Relaxed surfaces of BiAcTeO2 (Cmcm)

Miller indices refer to the conventional cell with roughly a = 5.8 Å, b = 13.1 Å, c = 5.8 Å. A slab's termination, or an adsorbate's site, needn't be the most stable one. Unless it was free, the lattice is the bulk crystal's, which may come from another functional.

A (010) slab (4 Ac, 4 Bi, 8 O and 4 Te atoms), relaxed in r2SCAN+rVV10:
20
Lattice="5.8319 0 0 0 5.8213 0 0 0 28.7811" pbc="T T F"
Te 0 1.455 8.123
Ac 0 4.366 9.782
Bi 2.916 1.455 10.024
O 1.559 2.96 11.127
O 4.273 2.96 11.127
O 1.559 5.772 11.127
O 4.273 5.772 11.127
Bi 2.916 4.366 12.293
Ac 0 1.455 12.452
Te 2.916 1.455 14.418
Te 0 4.366 14.363
Ac 2.916 4.366 16.329
Bi 0 1.455 16.488
O 1.357 0.05 17.654
O 4.475 0.05 17.654
O 1.357 2.861 17.654
O 4.475 2.861 17.654
Bi 0 4.366 18.758
Ac 2.916 1.455 18.999
Te 2.916 4.366 20.658

A (110) slab (6 Ac, 6 Bi, 12 O and 6 Te atoms), relaxed in r2SCAN+rVV10:
30
Lattice="5.8213 0 0 0 7.1652 0 0 0 30.8901" pbc="T T F"
Bi 1.455 6.056 8.46
Te 4.366 4.04 8.793
O 0.094 0.419 8.883
O 2.817 0.419 8.883
Ac 1.455 2.319 9.525
Ac 4.366 7.077 10.629
Te 1.455 5.331 11.377
O 0.017 1.812 11.53
O 2.894 1.812 11.53
Bi 4.366 3.354 12.224
Bi 1.455 1.409 13.26
O 0.017 2.953 14.035
O 2.894 2.953 14.035
Te 4.366 6.475 14.119
Ac 1.455 4.818 14.943
Ac 4.366 2.302 15.947
Te 1.455 0.645 16.771
O 2.928 4.167 16.855
O 5.804 4.167 16.855
Bi 4.366 5.711 17.63
Bi 1.455 3.767 18.666
O 2.927 5.308 19.36
O 5.805 5.308 19.36
Te 4.366 1.789 19.513
Ac 1.455 0.043 20.261
Ac 4.366 4.801 21.365
O 3.005 6.701 22.007
O 5.727 6.701 22.007
Te 1.455 3.08 22.097
Bi 4.366 1.064 22.43

A (131) slab (8 Ac, 8 Bi, 16 O and 8 Te atoms), relaxed in r2SCAN+rVV10:
40
Lattice="8.2401 0 0 2.0488 9.0017 0 0 0 26.3655" pbc="T T F"
O 3.038 8.217 8.028
O 7.301 8.178 8.15
Te 5.178 3.134 8.637
Ac 3.125 5.839 8.61
Ac 3.129 0.248 8.809
Te 1.067 3.197 8.764
Bi 7.213 6.022 8.785
Bi 9.339 8.941 8.873
O 5.21 6.825 9.514
O 9.255 6.854 9.523
O 7.168 5.551 10.94
O 3.154 5.478 11.035
Ac 7.213 3.064 11.469
Te 1.026 0.216 11.561
Bi 3.055 3.282 11.598
Te 5.169 0.291 11.655
Bi 5.162 6.257 11.756
Ac 9.274 6.459 11.995
O 5.122 4.141 12.407
O 1.085 4.036 12.474
O 3.043 2.653 13.891
O 7.245 2.548 13.958
Ac 3.093 0.23 14.37
Bi 7.205 0.432 14.61
Te 7.199 6.398 14.711
Bi 1.073 3.407 14.767
Te 3.102 6.473 14.805
Ac 5.155 3.625 14.896
O 0.973 1.211 15.331
O 5.199 1.138 15.425
O 5.161 8.837 16.842
O 9.206 8.866 16.852
Bi 5.077 6.75 17.492
Bi 5.154 0.667 17.581
Te 3.061 3.492 17.602
Ac 9.239 6.441 17.556
Te 7.189 3.555 17.728
Ac 1.002 0.85 17.756
O 7.115 7.512 18.215
O 3.138 7.473 18.337

A (130) slab (6 Ac, 6 Bi, 12 O and 6 Te atoms), relaxed in r2SCAN+rVV10:
30
Lattice="5.8213 0 0 0 10.9253 0 0 0 27.9408" pbc="T T F"
Te 4.366 9.373 8.175
Ac 1.455 7.852 9.279
O 0.102 5.857 9.667
O 2.808 5.857 9.667
Bi 1.455 4.3 10.044
Bi 4.366 9.973 11.082
Te 4.366 2.624 11.258
O 0.053 8.341 11.32
O 2.857 8.341 11.32
Ac 4.366 6.255 11.404
Ac 1.455 1.601 12.999
Te 1.455 5.074 12.977
Bi 1.455 8.792 13.107
O 0.069 10.482 13.065
O 2.841 10.482 13.065
Bi 4.366 3.631 14.834
O 2.98 1.941 14.876
O 5.752 1.941 14.876
Ac 4.366 10.822 14.942
Te 4.366 7.348 14.964
Ac 1.455 6.167 16.537
O 2.964 4.082 16.621
O 5.768 4.082 16.621
Te 1.455 9.799 16.683
Bi 1.455 2.449 16.859
Bi 4.366 8.123 17.897
O 3.013 6.565 18.274
O 5.719 6.565 18.274
Ac 4.366 4.571 18.661
Te 1.455 3.05 19.765
